Relaxed point defects in BaAl2O4 (P6322)

Each is one defect in a periodic cell, named by the atoms that it adds and removes. Nearby atoms may have rearranged, and its site needn't be the most stable one. Unless it was free, the lattice is the bulk crystal's, which may come from another functional.

Cu in place of one Al atom (Al15Ba8CuO32, charge -3, atomic moments summing to 0.4 μB), loosely relaxed in r2SCAN:
56
Lattice="-5.2034 0 8.8947 -5.2034 0 -8.8947 -5.2034 -9.0126 0" pbc="T T T"
O -9.48 -7.579 -8.718
Ba -8.241 -4.685 -6.76
Ba -10.596 -8.551 -6.683
Al -7.82 -1.574 -5.083
O -3.317 -0.05 -4.763
Al -10.421 -5.856 -4.551
O -5.963 -4.503 -4.63
O -6.143 -1.604 -4.622
O -8.802 -2.888 -4.51
O -8.702 -6.189 -4.371
O -11.317 -7.334 -4.213
Al -5.217 -3.004 -4.134
Al -7.808 -7.639 -4.037
O -10.849 -4.534 -3.486
O -5.24 -2.908 -2.374
O -7.906 -7.876 -2.3
Ba -5.323 -0.066 -2.295
O -13.086 -7.72 -2.188
Ba -7.744 -4.545 -2.246
O -9.671 -2.428 -1.962
Al -7.989 -7.532 -0.57
Cu -5.304 -5.947 -0.615
Al -5.237 -2.928 -0.604
Al -13.076 -7.573 -0.422
Al -10.266 -2.851 -0.368
O -9.711 -7.438 -0.239
O -6.935 -2.846 -0.18
O -4.316 -1.473 -0.197
O -7.267 -6.061 -0.075
O -9.804 -4.497 -0.066
O -12.194 -6.12 0.016
O -4.327 -4.243 0
O -7.06 -0.018 0.118
O -7.209 -8.91 0.177
Al -10.495 -6.01 0.412
Al -2.65 -1.517 0.361
O -9.46 -1.73 0.721
Al -7.72 -1.532 0.673
Ba -7.695 -4.575 2.001
Ba -10.302 -8.979 2.102
O -10.294 -6.166 2.148
O -2.748 -1.745 2.083
O -7.112 -1.736 2.31
O -5.452 -5.553 2.671
Al -10.403 -6.031 3.902
Al -7.692 -1.595 3.955
O -8.445 -8.988 4.208
O -8.743 -2.946 4.291
O -11.336 -7.449 4.38
O -8.727 -6.141 4.436
O -6.256 -1.681 4.947
Al -7.826 -7.536 4.964
Al -5.058 -2.879 5.344
Ba -8.007 -4.545 6.739
Ba -10.488 -8.813 6.815
O -6.808 -2.684 8.519

Cu in place of one Al atom (Al15Ba8CuO32, charge -4), loosely relaxed in r2SCAN:
56
Lattice="-5.2034 0 8.8947 -5.2034 0 -8.8947 -5.2034 -9.0126 0" pbc="T T T"
O -9.452 -7.569 -8.683
Ba -8.234 -4.736 -6.789
Ba -10.618 -8.506 -6.705
Al -7.814 -1.597 -5.089
O -3.316 -0.068 -4.754
O -5.959 -4.491 -4.65
O -6.136 -1.606 -4.637
Al -10.408 -5.878 -4.53
O -8.787 -2.908 -4.494
O -8.69 -6.212 -4.343
O -11.303 -7.354 -4.198
Al -5.212 -3.001 -4.136
Al -7.798 -7.665 -4.016
O -10.851 -4.551 -3.488
O -5.222 -2.851 -2.379
O -7.93 -7.917 -2.282
Ba -5.311 -0.07 -2.272
O -13.047 -7.812 -2.201
Ba -7.704 -4.582 -2.241
O -9.666 -2.457 -1.949
Cu -5.27 -5.978 -0.955
Al -5.23 -2.932 -0.604
Al -7.959 -7.54 -0.548
Al -13.076 -7.573 -0.441
Al -10.255 -2.861 -0.353
O -9.684 -7.44 -0.208
O -6.933 -2.836 -0.188
O -4.317 -1.464 -0.192
O -12.165 -6.123 -0.041
O -7.23 -6.091 -0.011
O -9.782 -4.497 -0.017
O -4.318 -4.214 0.045
O -7.045 -0.007 0.137
O -7.198 -8.94 0.184
Al -10.485 -6.015 0.431
Al -2.655 -1.541 0.368
O -9.452 -1.722 0.721
Al -7.712 -1.524 0.673
Ba -7.653 -4.602 2
Ba -10.287 -8.972 2.111
O -2.761 -1.783 2.084
O -10.363 -6.175 2.172
O -7.107 -1.74 2.31
O -5.425 -5.589 2.692
Al -10.404 -6.045 3.952
Al -7.684 -1.607 3.956
O -8.439 -9.01 4.193
O -8.738 -2.956 4.283
O -11.341 -7.494 4.355
O -8.686 -6.173 4.365
O -6.243 -1.706 4.938
Al -7.817 -7.562 4.958
Al -5.045 -2.902 5.357
Ba -8.038 -4.529 6.732
Ba -10.48 -8.807 6.818
O -6.796 -2.702 8.539

Ni in place of one Al atom (Al15Ba8NiO32, charge -1, atomic moments summing to 1.9 μB), loosely relaxed in r2SCAN:
56
Lattice="-5.2034 0 8.8947 -5.2034 0 -8.8947 -5.2034 -9.0126 0" pbc="T T T"
O -6.797 -2.87 -8.768
O -8.86 -7.259 -7.955
Ba -7.863 -4.767 -6.784
Ba -5.15 -0.062 -6.692
Al -7.792 -1.48 -4.899
Al -10.613 -6.108 -4.797
O -8.868 -6.186 -4.567
O -5.955 -4.517 -4.492
O -8.718 -2.905 -4.479
O -3.351 -0.058 -4.516
O -6.115 -1.629 -4.412
Al -7.86 -7.526 -4.079
Al -5.154 -3.036 -4.019
O -11.448 -7.214 -3.711
O -7.831 -7.551 -2.327
Ba -7.741 -4.521 -2.286
O -5.01 -3.104 -2.262
O -10.51 -2.974 -2.274
Ba -5.078 -0.075 -2.206
Al -7.764 -7.493 -0.567
Al -10.378 -2.977 -0.522
Al -5.13 -3.039 -0.498
Al -12.995 -7.446 -0.415
O -11.9 -6.075 -0.352
O -12.183 -9.005 -0.281
O -6.934 -6.019 -0.203
O -6.845 -2.86 -0.186
O -7.003 -9.008 -0.095
O -9.566 -4.465 -0.092
O -9.437 -1.55 -0.115
O -9.418 -7.43 -0.014
O -4.223 -1.604 -0.019
O -4.413 -4.45 0.201
Al -7.742 -1.452 0.324
Al -10.322 -5.978 0.353
Al -2.561 -1.466 0.523
Ni -5.215 -6.15 0.633
O -10.456 -5.986 2.103
Ba -7.713 -4.58 2.07
O -7.677 -1.418 2.073
Ba -10.377 -8.964 2.15
O -2.638 -1.262 2.258
O -5.868 -6.485 2.45
Al -7.767 -1.519 3.815
Al -10.418 -5.999 3.858
O -11.393 -7.39 4.306
O -8.753 -6.148 4.349
O -5.965 -4.465 4.34
O -8.725 -2.909 4.259
O -6.1 -1.594 4.343
O -3.311 -0.032 4.672
Al -5.195 -3.004 4.866
Al -7.978 -7.471 5.193
Ba -7.775 -4.512 6.611
Ba -5.359 -0.081 6.558
O -8.535 -7.313 6.878

Ni in place of one Al atom (Al15Ba8NiO32, charge +1, atomic moments summing to 1.9 μB), loosely relaxed in r2SCAN:
56
Lattice="-5.2034 0 8.8947 -5.2034 0 -8.8947 -5.2034 -9.0126 0" pbc="T T T"
O -9.084 -7.208 -8.118
Ba -7.728 -4.497 -6.672
Ba -5.122 -0.191 -6.605
Al -10.558 -6.117 -4.867
Al -7.732 -1.493 -4.89
O -8.823 -6.224 -4.726
O -8.672 -2.925 -4.529
O -5.95 -4.503 -4.419
O -3.315 -0.065 -4.381
O -6.101 -1.62 -4.259
Al -7.844 -7.5 -4.029
O -11.423 -7.259 -3.867
Al -5.129 -3.038 -3.921
O -7.897 -7.356 -2.265
Ba -7.781 -4.456 -2.292
O -10.364 -3.093 -2.309
O -4.926 -3.137 -2.174
Ba -5.112 -0.039 -2.152
Al -7.773 -7.488 -0.519
Al -13.014 -7.42 -0.478
Al -10.362 -3.014 -0.55
Al -5.161 -3.047 -0.446
O -11.927 -6.077 -0.327
O -12.257 -8.961 -0.157
O -6.865 -2.857 -0.153
O -7.027 -9.01 -0.113
O -6.795 -6.033 -0.116
O -12.04 -2.898 -0.053
O -9.465 -1.578 -0.067
O -9.568 -4.483 -0.016
O -9.382 -7.392 0.117
O -4.237 -1.681 0.141
O -4.5 -4.565 0.26
Al -10.366 -5.977 0.426
Al -7.77 -1.458 0.387
Al -2.525 -1.496 0.5
Ni -5.252 -6.106 0.74
O -7.719 -1.423 2.143
Ba -10.35 -8.98 2.235
O -10.57 -5.947 2.168
Ba -7.882 -4.484 2.187
O -5.914 -6.555 2.347
O -2.392 -1.445 2.251
Al -10.439 -6.003 3.922
Al -7.749 -1.512 3.896
O -5.913 -4.48 4.221
O -8.737 -6.129 4.299
O -8.72 -2.91 4.306
O -11.356 -7.409 4.423
O -6.078 -1.623 4.391
O -3.32 -0.025 4.528
Al -5.145 -3.035 4.828
Al -7.965 -7.484 5.096
Ba -7.698 -4.516 6.556
Ba -5.329 -0.111 6.551
O -8.471 -7.359 6.799

Ni in place of one Al atom (Al15Ba8NiO32, charge +3, atomic moments summing to 3.6 μB), relaxed in r2SCAN:
56
Lattice="-5.2034 0 8.8947 -5.2034 0 -8.8947 -5.2034 -9.0126 0" pbc="T T T"
O -9.153 -7.23 -8.19
Ba -7.741 -4.487 -6.679
Ba -5.154 -0.137 -6.578
Al -10.54 -6.102 -4.885
Al -7.743 -1.502 -4.91
O -8.807 -6.205 -4.77
O -8.69 -2.923 -4.537
O -5.944 -4.503 -4.438
O -3.323 -0.049 -4.374
O -6.115 -1.626 -4.28
Al -7.849 -7.481 -4.055
O -11.382 -7.317 -3.964
Al -5.143 -3.034 -3.924
O -7.88 -7.314 -2.29
Ba -7.779 -4.442 -2.304
O -10.375 -3.037 -2.311
O -4.989 -3.149 -2.173
Ba -5.139 -0.05 -2.184
Al -7.783 -7.486 -0.55
Al -13.01 -7.441 -0.465
Al -10.37 -2.984 -0.549
Al -5.186 -3.045 -0.442
O -11.973 -6.067 -0.24
O -12.249 -8.965 -0.096
O -7.047 -8.999 -0.124
O -6.81 -6.02 -0.144
O -6.881 -2.863 -0.115
O -9.596 -4.468 -0.045
O -9.475 -1.559 -0.05
O -9.403 -7.376 0.063
O -4.245 -1.685 0.123
O -4.511 -4.569 0.249
Al -10.367 -5.963 0.421
Al -7.787 -1.46 0.411
Al -2.534 -1.489 0.473
Ni -5.282 -6.096 0.71
Ba -10.349 -8.988 2.22
O -10.486 -5.95 2.173
Ba -7.87 -4.449 2.203
O -7.773 -1.464 2.171
O -2.397 -1.477 2.227
O -5.921 -6.494 2.32
Al -10.426 -6.005 3.933
Al -7.769 -1.504 3.928
O -8.734 -6.125 4.349
O -5.931 -4.489 4.269
O -11.356 -7.409 4.402
O -8.712 -2.909 4.365
O -6.087 -1.615 4.384
O -3.33 -0.02 4.47
Al -5.159 -3.03 4.82
Al -7.917 -7.507 5.054
Ba -7.715 -4.507 6.566
Ba -5.323 -0.077 6.552
O -8.354 -7.425 6.773
O -6.851 -2.891 8.809

Ni in place of one Al atom (Al15Ba8NiO32, charge -2, atomic moments summing to 1.1 μB), loosely relaxed in r2SCAN:
56
Lattice="-5.2034 0 8.8947 -5.2034 0 -8.8947 -5.2034 -9.0126 0" pbc="T T T"
O -9.452 -7.485 -8.67
Ba -8.203 -4.68 -6.755
Ba -10.574 -8.638 -6.651
Al -7.798 -1.573 -5.079
O -3.281 -0.042 -4.862
Al -10.43 -5.876 -4.557
O -5.965 -4.525 -4.599
O -8.816 -2.889 -4.564
O -6.142 -1.625 -4.544
O -8.702 -6.2 -4.412
O -11.321 -7.348 -4.183
Al -7.81 -7.652 -4.063
Al -5.19 -3.031 -4.128
O -10.824 -4.533 -3.49
O -5.165 -3 -2.368
O -7.944 -7.941 -2.337
Ba -7.767 -4.503 -2.321
Ba -5.351 -0.118 -2.265
O -13.15 -7.673 -2.172
O -9.649 -2.439 -1.992
Al -8.014 -7.565 -0.623
Al -5.194 -2.979 -0.605
Al -13.061 -7.563 -0.407
Al -10.243 -2.862 -0.389
O -9.71 -7.458 -0.226
O -7.282 -6.061 -0.215
Ni -5.422 -5.972 -0.15
O -6.902 -2.873 -0.217
O -4.281 -1.539 -0.156
O -9.772 -4.507 -0.082
O -12.169 -6.112 -0.001
O -4.325 -4.357 -0.042
O -7.176 -8.9 0.136
O -7.066 -0.025 0.104
Al -10.478 -6.013 0.412
Al -2.6 -1.513 0.357
Al -7.689 -1.56 0.647
O -9.434 -1.731 0.692
Ba -7.755 -4.574 2.024
Ba -10.268 -9.004 2.117
O -10.278 -6.176 2.149
O -2.638 -1.727 2.081
O -7.074 -1.786 2.281
O -5.478 -5.563 2.659
Al -10.396 -6.036 3.893
Al -7.676 -1.6 3.919
O -8.436 -8.992 4.214
O -8.739 -2.949 4.233
O -11.314 -7.428 4.452
O -8.739 -6.125 4.484
O -6.264 -1.67 4.947
Al -7.838 -7.536 4.975
Al -5.061 -2.871 5.307
Ba -7.95 -4.56 6.728
Ba -10.49 -8.846 6.82
O -6.782 -2.683 8.475

Ni in place of one Al atom (Al15Ba8NiO32, atomic moments summing to 2.8 μB), loosely relaxed in r2SCAN:
56
Lattice="-5.2034 0 8.8947 -5.2034 0 -8.8947 -5.2034 -9.0126 0" pbc="T T T"
O -9.246 -7.41 -8.382
Ba -7.765 -4.49 -6.668
Ba -5.156 -0.092 -6.658
Al -10.549 -6.078 -4.857
Al -7.723 -1.496 -4.899
O -8.805 -6.176 -4.684
O -8.686 -2.904 -4.521
O -3.334 -0.04 -4.531
O -5.93 -4.509 -4.414
O -6.106 -1.643 -4.244
Al -7.853 -7.513 -4.065
O -11.391 -7.245 -3.855
Al -5.107 -3.046 -3.919
O -7.955 -7.492 -2.311
Ba -7.782 -4.502 -2.289
O -10.354 -3.019 -2.279
O -4.865 -3.172 -2.17
Ba -5.109 -0.057 -2.183
Al -7.808 -7.501 -0.559
Al -13.055 -7.462 -0.539
Al -10.379 -3 -0.526
Al -5.151 -3.023 -0.435
O -12.249 -8.99 -0.266
O -11.994 -6.099 -0.299
O -6.883 -2.839 -0.263
O -6.855 -6.068 -0.235
O -7.051 -9.012 -0.104
O -9.617 -4.497 -0.03
O -9.478 -1.589 -0.009
O -9.426 -7.4 0.079
O -4.261 -1.6 0.095
Al -7.763 -1.455 0.344
Al -10.411 -5.993 0.415
O -4.572 -4.394 0.498
Al -2.553 -1.496 0.487
Ni -5.263 -6.082 0.666
Ba -7.787 -4.514 2.111
O -7.61 -1.445 2.094
Ba -10.344 -8.973 2.219
O -10.61 -5.975 2.155
O -2.411 -1.47 2.24
O -5.866 -6.45 2.391
Al -7.743 -1.508 3.842
Al -10.431 -6.002 3.9
O -8.717 -6.128 4.223
O -5.922 -4.453 4.325
O -8.716 -2.899 4.267
O -11.35 -7.397 4.438
O -6.091 -1.584 4.418
O -3.297 -0.009 4.479
Al -5.151 -2.99 4.863
Al -7.93 -7.467 5.033
Ba -7.668 -4.529 6.542
Ba -5.311 -0.039 6.613
O -8.446 -7.323 6.714
O -6.865 -2.901 8.834

Ni in place of one Al atom (Al15Ba8NiO32, charge +2, atomic moments summing to 2.7 μB), loosely relaxed in r2SCAN:
56
Lattice="-5.2034 0 8.8947 -5.2034 0 -8.8947 -5.2034 -9.0126 0" pbc="T T T"
O -9.096 -7.207 -8.135
Ba -7.753 -4.49 -6.669
Ba -5.135 -0.168 -6.593
Al -10.547 -6.11 -4.865
Al -7.738 -1.49 -4.895
O -8.814 -6.209 -4.724
O -8.676 -2.921 -4.525
O -5.95 -4.503 -4.434
O -3.315 -0.06 -4.377
O -6.104 -1.621 -4.272
Al -7.847 -7.495 -4.035
O -11.406 -7.275 -3.89
Al -5.135 -3.038 -3.928
O -7.876 -7.335 -2.269
Ba -7.787 -4.456 -2.293
O -10.363 -3.077 -2.305
O -4.96 -3.137 -2.176
Ba -5.122 -0.06 -2.173
Al -7.764 -7.497 -0.527
Al -13.013 -7.43 -0.479
Al -10.363 -3.008 -0.544
Al -5.17 -3.047 -0.445
O -11.934 -6.081 -0.3
O -12.257 -8.967 -0.153
O -6.795 -6.035 -0.112
O -12.042 -2.909 -0.053
O -6.87 -2.862 -0.13
O -9.47 -1.572 -0.057
O -1.826 -0.002 -0.116
O -9.57 -4.477 -0.012
O -9.378 -7.384 0.098
O -4.237 -1.686 0.131
O -4.51 -4.568 0.263
Al -10.359 -5.97 0.424
Al -7.778 -1.457 0.395
Al -2.525 -1.502 0.493
Ni -5.257 -6.106 0.737
Ba -10.343 -9.001 2.232
O -10.538 -5.97 2.17
Ba -7.853 -4.467 2.194
O -2.405 -1.458 2.245
O -7.733 -1.432 2.152
O -5.908 -6.542 2.343
Al -10.435 -6.004 3.93
Al -7.753 -1.51 3.908
O -5.918 -4.482 4.237
O -8.736 -6.127 4.312
O -8.716 -2.912 4.326
O -11.356 -7.411 4.419
O -6.078 -1.62 4.388
O -3.326 -0.02 4.515
Al -5.15 -3.035 4.83
Al -7.946 -7.49 5.084
Ba -7.698 -4.503 6.557
Ba -5.318 -0.118 6.559
O -8.44 -7.367 6.789

Ni in place of one Al atom (Al15Ba8NiO32, charge -3), loosely relaxed in r2SCAN:
56
Lattice="-5.2034 0 8.8947 -5.2034 0 -8.8947 -5.2034 -9.0126 0" pbc="T T T"
Ba -10.585 -8.547 -6.703
Ba -8.181 -4.697 -6.676
O -3.115 -0.023 -5.085
Al -7.776 -1.585 -5.028
Al -10.425 -5.939 -4.497
O -5.919 -4.503 -4.523
O -8.774 -2.918 -4.511
O -6.129 -1.625 -4.48
O -8.699 -6.247 -4.326
O -11.323 -7.392 -4.094
Al -5.11 -2.999 -4.122
Al -7.809 -7.717 -4.042
O -10.847 -4.541 -3.527
O -4.871 -2.904 -2.389
O -8.032 -8.146 -2.348
Ba -7.728 -4.481 -2.283
O -13.198 -7.67 -2.116
Ba -5.524 -0.188 -2.093
O -9.759 -2.451 -1.991
Al -8.062 -7.634 -0.65
Al -5.233 -3.022 -0.63
O -6.927 -2.422 -0.649
Al -10.277 -2.85 -0.362
Al -13.181 -7.462 -0.343
O -7.236 -6.174 -0.329
O -9.738 -7.426 -0.204
Ni -5.547 -5.394 -0.249
O -12.213 -6.043 0.021
O -9.789 -4.485 0.008
O -4.13 -4.233 0.026
O -4.368 -1.537 -0.038
O -4.411 -7.432 0.146
O -7.255 -8.935 0.195
O -12.347 -8.847 0.324
Al -2.673 -1.551 0.414
Al -10.524 -6.005 0.455
O -9.453 -1.665 0.646
Al -7.712 -1.464 0.576
Ba -7.705 -4.667 1.979
O -7.024 -1.949 2.128
O -2.636 -1.762 2.14
O -10.374 -6.201 2.201
Ba -5.102 -0.012 2.181
O -5.45 -5.681 2.705
Al -7.63 -1.641 3.762
Al -10.394 -6.033 3.954
O -8.728 -2.951 4.064
O -3.235 -0.003 4.275
O -8.711 -6.145 4.466
O -11.296 -7.392 4.608
O -6.218 -1.687 4.791
Al -7.845 -7.552 5.03
Al -5.064 -2.889 5.286
Ba -7.917 -4.534 6.753
Ba -10.536 -8.843 6.915
O -6.81 -2.674 8.52

Cr in place of one Al atom (Al15Ba8CrO32, charge +3), loosely relaxed in r2SCAN:
56
Lattice="-5.2034 0 8.8947 -5.2034 0 -8.8947 -5.2034 -9.0126 0" pbc="T T T"
Ba -7.611 -4.412 -6.585
Ba -5.225 -0.184 -6.561
Al -10.41 -6.031 -4.865
Al -7.78 -1.506 -4.916
O -8.713 -6.116 -4.599
O -11.329 -7.427 -4.45
O -8.72 -2.917 -4.498
O -5.948 -4.517 -4.396
O -8.547 -9.01 -4.342
O -6.135 -1.626 -4.305
Al -7.782 -7.477 -3.991
Al -5.186 -3.037 -3.875
Ba -7.871 -4.414 -2.309
O -10.45 -3.059 -2.318
Ba -5.203 -0.016 -2.286
O -13.035 -7.531 -2.231
O -7.806 -7.304 -2.242
O -5.141 -3.114 -2.125
Al -7.876 -7.595 -0.552
Al -10.423 -3.011 -0.562
Al -12.877 -7.515 -0.524
Al -5.271 -2.904 -0.43
O -9.632 -4.494 -0.052
O -9.514 -1.581 -0.099
O -1.842 -0.01 -0.07
O -9.473 -7.385 0.043
O -4.279 -7.278 -0.025
O -6.767 -6.169 -0.002
O -12.095 -6.085 0.025
O -4.576 -4.574 0.134
O -6.914 -2.922 0.078
O -4.267 -1.632 0.132
O -7.083 -0.007 0.055
Al -10.399 -5.965 0.491
Cr -5.216 -6.039 0.525
Al -7.874 -1.507 0.5
Al -2.552 -1.523 0.491
Ba -10.397 -8.997 2.237
O -5.255 -6.148 2.161
O -10.404 -5.895 2.236
O -8.002 -1.511 2.247
O -2.389 -1.532 2.235
Ba -7.984 -4.385 2.324
Al -10.393 -6.014 3.987
Al -7.818 -1.484 3.991
O -5.953 -4.503 4.28
O -6.114 -1.601 4.347
O -11.314 -7.433 4.416
O -8.709 -6.095 4.44
O -3.355 -0.007 4.412
O -8.721 -2.892 4.521
Al -5.205 -3.008 4.826
Al -7.825 -7.518 4.909
Ba -5.215 -0.104 6.527
Ba -7.731 -4.483 6.588
O -6.903 -2.941 8.825

Cr in place of one Al atom (Al15Ba8CrO32, charge -1, atomic moments summing to 3.3 μB), loosely relaxed in r2SCAN:
56
Lattice="-5.2034 0 8.8947 -5.2034 0 -8.8947 -5.2034 -9.0126 0" pbc="T T T"
O -6.882 -2.746 -8.723
Ba -10.355 -8.932 -6.696
Ba -7.737 -4.461 -6.7
O -9.525 -6.338 -6.537
Al -10.17 -6.044 -4.931
Al -7.899 -1.469 -4.869
O -11.352 -7.304 -4.654
O -8.548 -8.991 -4.485
O -5.976 -4.469 -4.514
O -6.175 -1.587 -4.549
Al -5.252 -2.968 -3.984
O -8.768 -2.658 -3.934
Al -7.75 -7.593 -3.799
O -8.824 -6.211 -3.818
Ba -10.369 -8.921 -2.282
O -12.867 -7.492 -2.277
O -5.295 -3.004 -2.222
O -7.546 -8.015 -2.102
Ba -7.799 -4.431 -2.093
Al -10.537 -2.989 -0.572
Al -13.016 -7.555 -0.519
Al -5.22 -2.868 -0.461
Al -7.79 -7.541 -0.425
O -9.43 -1.662 -0.35
O -14.719 -7.699 -0.157
O -9.531 -7.314 -0.238
O -4.297 -1.415 -0.151
O -6.977 -6.031 -0.098
O -12.15 -6.116 0.031
O -9.756 -4.446 -0.015
O -7.024 -0.018 -0.005
O -6.88 -2.868 0.054
O -4.392 -4.214 0.228
Al -10.438 -5.991 0.426
Al -7.872 -1.489 0.415
Cr -5.091 -6.024 0.517
O -7.26 -8.869 0.577
Al -2.741 -1.454 0.653
Ba -10.446 -8.962 2.171
O -10.304 -6.066 2.181
Ba -7.742 -4.502 2.155
O -8.053 -1.538 2.156
O -3.087 -1.77 2.347
Al -10.399 -5.968 3.934
Al -7.863 -1.503 3.903
O -5.702 -4.456 4.047
O -8.545 -8.882 4.34
O -6.149 -1.607 4.26
O -11.354 -7.341 4.44
O -8.748 -6.015 4.508
O -8.75 -2.881 4.508
Al -7.761 -7.413 4.866
Al -5.284 -2.999 4.906
Ba -5.056 -0.044 6.543
O -5.702 -3.148 6.61
Ba -8.016 -4.508 6.766

Cr in place of one Al atom (Al15Ba8CrO32, charge -3, atomic moments summing to 3.5 μB), loosely relaxed in r2SCAN:
56
Lattice="-5.2034 0 8.8947 -5.2034 0 -8.8947 -5.2034 -9.0126 0" pbc="T T T"
Ba -10.608 -8.71 -6.717
Ba -7.993 -4.649 -6.704
Al -7.814 -1.563 -5.074
Al -10.428 -5.863 -4.744
O -3.364 -0.059 -4.668
O -5.955 -4.495 -4.612
O -8.798 -2.899 -4.572
O -6.146 -1.612 -4.579
O -8.713 -6.168 -4.483
O -11.318 -7.335 -4.336
Al -7.843 -7.606 -4.05
Al -5.206 -3.005 -4.096
O -7.937 -7.707 -2.3
O -5.194 -2.908 -2.344
Ba -5.32 -0.073 -2.297
O -13.063 -7.671 -2.219
Ba -7.693 -4.623 -2.194
O -9.699 -2.513 -2.01
Al -5.195 -2.963 -0.573
Al -8 -7.609 -0.543
Al -13.06 -7.593 -0.44
Al -10.253 -2.92 -0.406
O -9.71 -7.517 -0.175
O -4.308 -1.476 -0.175
O -9.747 -4.564 -0.099
O -6.899 -2.872 -0.14
O -12.165 -6.146 -0.024
O -7.046 -0.056 0.041
O -1.931 -0.012 0.001
Cr -5.351 -5.747 0.078
O -4.12 -4.155 0.075
O -14.648 -7.625 0.21
O -7.291 -6.227 0.153
Al -2.63 -1.583 0.334
Al -10.478 -6.053 0.412
Al -7.714 -1.543 0.65
O -9.446 -1.803 0.689
Ba -10.308 -8.997 2.116
Ba -7.803 -4.547 2.088
O -2.655 -1.663 2.079
O -10.38 -6.132 2.159
O -7.168 -1.665 2.315
O -5.396 -5.6 2.441
Al -10.419 -6.042 3.928
Al -7.701 -1.57 3.98
O -8.472 -9.002 4.242
O -8.742 -2.937 4.293
O -11.368 -7.464 4.359
O -8.718 -6.154 4.366
Al -7.812 -7.533 4.923
O -6.231 -1.648 4.914
O -5.746 -4.519 5.153
Al -5.065 -2.901 5.272
Ba -7.987 -4.592 6.723
Ba -10.48 -8.774 6.781
O -6.79 -2.803 8.57

Cr in place of one Al atom (Al15Ba8CrO32, charge -2, atomic moments summing to 3.8 μB), loosely relaxed in r2SCAN:
56
Lattice="-5.2034 0 8.8947 -5.2034 0 -8.8947 -5.2034 -9.0126 0" pbc="T T T"
O -6.792 -2.676 -8.63
Ba -7.743 -4.49 -6.834
Ba -10.303 -8.862 -6.739
O -9.38 -6.362 -6.383
Al -10.166 -6.067 -4.852
Al -7.932 -1.488 -4.912
O -6.198 -1.597 -4.671
O -11.345 -7.343 -4.619
O -5.983 -4.473 -4.556
O -8.553 -9.01 -4.429
Al -5.279 -2.954 -4.047
O -8.769 -2.663 -3.933
Al -7.761 -7.607 -3.744
O -8.885 -6.266 -3.658
Ba -10.386 -8.938 -2.284
O -12.869 -7.513 -2.305
O -5.367 -2.924 -2.294
O -7.497 -8.045 -2.061
Ba -7.772 -4.422 -2.067
Al -13.031 -7.511 -0.539
Al -10.503 -2.962 -0.546
Al -5.155 -2.933 -0.53
Al -7.797 -7.537 -0.399
O -9.356 -1.665 -0.346
O -9.552 -7.37 -0.24
O -4.259 -1.459 -0.204
O -7.101 -5.982 -0.084
O -4.255 -4.327 -0.07
O -12.224 -8.992 -0.027
O -12.107 -6.096 -0.04
O -9.751 -4.451 -0.045
O -6.79 -2.853 0.084
Al -10.413 -6.004 0.393
Al -7.802 -1.479 0.416
O -7.291 -8.86 0.623
Al -2.744 -1.452 0.663
Cr -5.313 -6.003 0.849
Ba -10.476 -8.972 2.158
O -10.333 -6.097 2.153
Ba -7.806 -4.477 2.154
O -7.979 -1.464 2.157
O -3.194 -1.807 2.327
Al -10.426 -5.982 3.905
Al -7.859 -1.494 3.906
O -5.74 -4.5 4.204
O -8.563 -8.898 4.313
O -6.148 -1.623 4.264
O -11.392 -7.334 4.441
O -8.774 -6.049 4.48
O -8.768 -2.875 4.471
Al -7.77 -7.438 4.841
Al -5.286 -2.993 4.944
O -5.707 -3.052 6.648
Ba -5.04 -0.009 6.588
Ba -7.967 -4.541 6.699
O -9.518 -7.565 8.686

Cr in place of one Al atom (Al15Ba8CrO32, atomic moments summing to 2.6 μB), loosely relaxed in r2SCAN:
56
Lattice="-5.2034 0 8.8947 -5.2034 0 -8.8947 -5.2034 -9.0126 0" pbc="T T T"
O -6.859 -2.862 -8.629
Ba -5.253 -0.023 -6.715
Ba -7.781 -4.436 -6.575
Al -10.391 -5.99 -4.925
Al -7.896 -1.491 -4.848
O -11.412 -7.395 -4.746
O -6.163 -1.643 -4.585
O -5.967 -4.528 -4.502
O -8.57 -9.007 -4.441
O -8.797 -6.13 -4.244
O -8.78 -2.873 -4.217
Al -7.786 -7.521 -3.961
Al -5.259 -3.018 -3.979
Ba -10.346 -9.005 -2.286
O -7.606 -7.588 -2.218
O -12.526 -7.357 -2.202
Ba -7.818 -4.531 -2.182
O -5.4 -3.024 -2.231
Al -12.896 -7.536 -0.5
Al -7.779 -7.54 -0.475
Al -10.507 -2.976 -0.508
Al -5.233 -2.913 -0.494
O -9.496 -7.377 -0.154
O -9.467 -1.615 -0.199
O -4.272 -1.497 -0.157
O -9.73 -4.501 -0.146
O -7.048 -0.056 0.026
O -6.892 -6.137 0.083
O -4.335 -4.292 0.079
O -6.864 -2.917 0.12
O -1.868 -0.001 0.129
O -12.114 -6.185 0.3
Cr -5.053 -5.976 0.402
Al -10.371 -5.999 0.49
Al -7.868 -1.531 0.47
Al -2.681 -1.483 0.568
Ba -10.47 -8.969 2.166
O -10.054 -6.002 2.217
O -4.931 -5.818 2.244
Ba -7.707 -4.518 2.239
O -8.096 -1.547 2.201
O -2.934 -1.464 2.306
Al -10.359 -6.01 3.945
Al -7.877 -1.516 3.933
O -11.393 -7.39 4.248
O -6.15 -1.632 4.224
O -5.998 -4.532 4.478
O -8.748 -2.892 4.572
O -8.531 -9.002 4.672
O -8.797 -6.123 4.701
Al -5.309 -2.994 4.942
Al -7.739 -7.477 4.99
Ba -5.248 -0.054 6.621
Ba -7.854 -4.49 6.703
O -5.619 -2.885 6.664
O -9.458 -7.505 8.563
